Relaxed structures: Pnma Ca2SiO4(100) on Fd-3m Ge(110)

2 cells of Ca2SiO4(100) on 3 of Ge(110), with [010] along [1-1-2]; the film is strained by +2.7% and −3.4% in the plane and +0.5% along its normal. The learned potential PET-MAD placed the film on the substrate, for up to three pairs of terminations. DFT then relaxed up to 6 Å on each side of the interface, with the rest of the substrate held and the rest of the film rigid, and the same atoms of each slab alone.

The interface (32 Ca, 66 Ge, 6 H, 64 O and 16 Si atoms), relaxed in r2SCAN+rVV10:
184
Lattice="4.0008 5.658 0 -8.0016 5.658 0 0 0 57.6" pbc="T T F"
H 0.011 1.942 6.698
H -6 5.136 6.694
H -1.999 5.136 6.694
H 2.002 5.136 6.694
H -3.99 7.6 6.698
H 0.011 7.6 6.698
Ge -3.997 2.852 7.94
Ge 0.004 2.852 7.94
Ge -1.997 4.229 7.94
Ge 2.004 4.229 7.94
Ge -3.997 8.509 7.94
Ge -1.997 9.887 7.94
Ge 0.004 1.418 9.911
Ge -5.998 5.659 9.911
Ge -1.997 5.659 9.911
Ge 2.004 5.659 9.911
Ge -3.997 7.076 9.911
Ge 0.004 7.076 9.911
Ge -3.999 2.829 11.914
Ge 0.002 2.829 11.914
Ge -5.999 4.246 11.913
Ge -1.998 4.246 11.913
Ge 2.003 4.246 11.913
Ge -3.999 8.487 11.914
Ge 0 1.415 13.914
Ge -6.001 5.658 13.914
Ge -2 5.658 13.914
Ge 2 5.658 13.914
Ge -4.001 7.072 13.914
Ge 0 7.072 13.914
Ge -4.001 2.829 15.915
Ge 0 2.829 15.915
Ge -6.001 4.244 15.915
Ge -2 4.244 15.915
Ge 2 4.244 15.915
Ge -4.001 8.487 15.915
Ge 0 1.415 17.915
Ge -6.001 5.658 17.915
Ge -2 5.658 17.915
Ge 2 5.658 17.915
Ge -4.001 7.072 17.915
Ge 0 7.072 17.915
Ge -4.001 2.829 19.915
Ge 0 2.829 19.915
Ge -6.001 4.244 19.915
Ge -2 4.244 19.915
Ge 2 4.244 19.915
Ge -4.001 8.487 19.915
Ge 0 1.415 21.916
Ge -6.001 5.658 21.916
Ge -2 5.658 21.916
Ge 2 5.658 21.916
Ge -4.001 7.072 21.916
Ge 0 7.072 21.916
Ge 0.021 2.826 23.913
Ge -4.019 2.888 23.856
Ge 2.034 4.212 23.868
Ge -6.029 4.268 23.943
Ge -1.988 4.271 23.978
Ge -3.991 8.438 23.991
Ge 0.067 6.904 25.689
Ge 2.088 5.585 25.851
Ge -0.019 1.496 25.958
Ge -6.028 5.659 25.961
Ge -2.041 5.715 26.03
Ge -4.063 7.115 26.133
Ge -3.983 3.142 27.09
Ge -1.806 4.053 27.93
Ge -5.899 4.234 28.023
Ge -4.2 8.835 28.02
Ge 0.162 2.639 28.147
Ge 1.77 4.622 28.081
Ca -7.779 5.684 29.736
Ca -3.779 2.682 29.926
O -2.072 4.281 29.854
O -4.316 8.811 30.029
O -0.39 6.335 30.35
O -6.018 6.736 30.463
Si -1.658 5.522 30.926
Si -5.594 8.207 30.962
O 1.17 3.555 31.131
O -2.949 6.385 31.262
O 3.245 6.1 31.629
O -4.672 3.493 31.672
Ca -0.749 2.715 31.947
Ca 1.06 5.574 32.043
Ca -2.828 8.468 32.002
Ca -4.878 5.706 32.161
O -1.137 4.857 32.347
O -4.952 7.995 32.472
O -2.811 2.095 32.968
O -6.874 4.87 33.106
Si -4.128 3.018 33.162
Si 3.805 5.791 33.157
O 0.092 1.608 33.82
O -1.394 7.901 33.849
O 2.528 5.127 33.932
O -3.899 4.418 33.97
Ca -1.935 5.637 34.44
Ca -5.93 8.516 34.473
Ca -1.938 1.42 35.164
Ca -5.939 4.249 35.164
O -1.448 3.691 35.789
O 0.076 5.862 35.792
O -5.449 6.52 35.789
O -3.925 8.691 35.792
Si -0.177 4.416 36.534
Si -4.178 7.245 36.534
O 1.139 3.48 36.582
O -2.862 6.309 36.582
O -1.079 0.807 37.184
O -5.08 3.636 37.184
Ca -2.884 4.209 37.623
Ca -6.885 7.038 37.623
Ca -0.882 7.039 37.623
Ca -4.883 9.868 37.623
O -0.688 4.783 38.064
O -4.689 7.612 38.064
Si -1.592 1.172 38.713
O -2.907 2.111 38.666
Si -5.593 4.001 38.713
O -6.907 4.94 38.666
O -0.32 1.897 39.458
O -4.321 4.726 39.458
O 2.156 5.385 39.456
O -1.845 8.214 39.456
Ca 0.169 4.168 40.084
Ca -3.832 6.997 40.084
Ca -3.831 2.753 40.781
Ca -7.832 5.582 40.781
O -1.846 3.972 41.407
O -0.321 6.141 41.405
O -5.847 6.801 41.407
O -4.322 8.97 41.405
O 1.092 3.525 42.199
Si -1.593 5.417 42.15
O -2.908 6.354 42.199
Si -5.593 8.246 42.15
O -0.691 0.54 42.8
O -4.691 3.369 42.8
Ca -0.885 2.796 43.243
Ca -4.886 5.625 43.243
Ca 1.115 5.624 43.241
Ca -2.886 8.453 43.241
O -1.082 5.051 43.679
O -5.083 7.88 43.679
Si -0.178 0.174 44.329
O -2.864 2.065 44.28
Si -4.179 3.003 44.329
O -6.865 4.894 44.28
O 0.076 1.618 45.073
O -3.925 4.447 45.073
O 2.552 5.107 45.075
O -1.449 7.936 45.075
Ca -1.937 5.665 45.701
Ca -5.938 8.494 45.701
Ca -1.932 1.414 46.405
Ca -5.933 4.243 46.405
O -1.42 3.686 46.967
O 0.096 5.833 46.966
O -5.421 6.515 46.967
O -3.904 8.662 46.966
Si -0.163 4.407 47.715
Si -4.163 7.236 47.715
O 1.15 3.479 47.869
O -2.851 6.308 47.869
O -0.997 0.753 48.359
O -4.998 3.582 48.359
Ca -2.871 4.118 48.79
Ca -6.872 6.947 48.79
Ca -0.792 7.058 48.791
Ca -4.793 9.887 48.791
O -0.726 4.806 49.24
O -4.727 7.635 49.24
O -2.845 2.06 49.685
O -6.846 4.889 49.685
Si -1.546 1.141 49.894
Si -5.547 3.97 49.894
O -0.29 1.962 50.571
O -4.291 4.791 50.571
O 2.1 5.343 50.574
O -1.901 8.172 50.574
Ca 0.387 4.019 50.883
Ca -3.614 6.848 50.883

The strained slab of Pnma Ca2SiO4(100) alone (32 Ca, 64 O and 16 Si atoms), relaxed in r2SCAN+rVV10:
112
Lattice="4.0008 5.658 0 -8.0016 5.658 0 0 0 34.56" pbc="T T F"
Ca -3.612 2.6 6.842
Ca -7.613 5.428 6.841
O -1.906 3.928 7.137
O -0.296 6.207 7.138
O -5.907 6.757 7.137
O -4.296 9.035 7.137
Si -1.552 5.385 7.819
Si -5.552 8.215 7.818
O 1.15 3.476 8.024
O -2.851 6.304 8.026
O -0.733 0.563 8.466
O -4.734 3.393 8.466
Ca -0.796 2.813 8.915
Ca 1.125 5.532 8.916
Ca -4.798 5.643 8.916
Ca -2.875 8.36 8.916
O -1 4.995 9.351
O -5.001 7.825 9.351
O -2.853 2.063 9.831
O -6.855 4.891 9.832
Si -0.166 0.162 9.989
Si -4.166 2.991 9.989
O 0.094 1.589 10.739
O -3.907 4.418 10.74
O 2.576 5.1 10.739
O -1.424 7.929 10.739
Ca -1.933 5.655 11.311
Ca -5.934 8.485 11.312
Ca -1.94 1.419 12.011
Ca -5.94 4.248 12.011
O -1.449 3.69 12.636
O 0.075 5.86 12.639
O -5.45 6.519 12.636
O -3.926 8.689 12.639
O 1.137 3.478 13.429
Si -0.179 4.415 13.381
O -2.864 6.307 13.429
Si -4.179 7.244 13.381
O -1.081 0.805 14.031
O -5.082 3.634 14.031
Ca -2.885 4.208 14.47
Ca -6.886 7.037 14.47
Ca -0.884 7.037 14.47
Ca -4.885 9.866 14.47
O -0.689 4.781 14.91
O -4.69 7.61 14.91
O -2.908 2.109 15.513
O -6.909 4.938 15.513
Si -1.594 1.171 15.56
Si -5.595 4 15.56
O -0.322 1.895 16.305
O -4.323 4.724 16.305
O 2.154 5.384 16.303
O -1.846 8.213 16.303
Ca 0.168 4.166 16.931
Ca -3.833 6.995 16.931
Ca -3.833 2.752 17.628
Ca -7.834 5.581 17.628
O -1.848 3.971 18.254
O -0.323 6.14 18.252
O -5.849 6.8 18.254
O -4.323 8.969 18.252
O 1.091 3.524 19.046
Si -1.594 5.415 18.997
O -2.91 6.353 19.046
Si -5.595 8.244 18.997
O -0.692 0.539 19.648
O -4.693 3.368 19.648
Ca -0.887 2.795 20.09
Ca -4.888 5.624 20.09
Ca 1.113 5.622 20.088
Ca -2.888 8.451 20.088
O -1.083 5.05 20.526
O -5.084 7.878 20.526
O -2.865 2.063 21.127
O -6.866 4.892 21.127
Si -0.179 0.172 21.176
Si -4.18 3.001 21.176
O 0.075 1.617 21.92
O -3.926 4.446 21.92
O 2.55 5.106 21.922
O -1.451 7.935 21.922
Ca -1.939 5.664 22.548
Ca -5.939 8.493 22.548
Ca -1.934 1.412 23.252
Ca -5.934 4.241 23.252
O -1.421 3.685 23.814
O 0.095 5.831 23.813
O -5.422 6.514 23.814
O -3.906 8.66 23.813
Si -0.164 4.405 24.562
Si -4.165 7.234 24.562
O 1.149 3.478 24.715
O -2.852 6.307 24.715
O -0.998 0.751 25.206
O -4.999 3.58 25.206
Ca -2.873 4.117 25.637
Ca -6.874 6.946 25.637
Ca -0.794 7.056 25.638
Ca -4.795 9.885 25.638
O -0.728 4.805 26.087
O -4.729 7.634 26.087
O -2.846 2.059 26.532
O -6.847 4.888 26.532
Si -1.547 1.14 26.741
Si -5.548 3.969 26.741
O -0.292 1.961 27.418
O -4.293 4.79 27.418
O 2.099 5.342 27.421
O -1.902 8.171 27.421
Ca 0.386 4.018 27.73
Ca -3.615 6.847 27.73
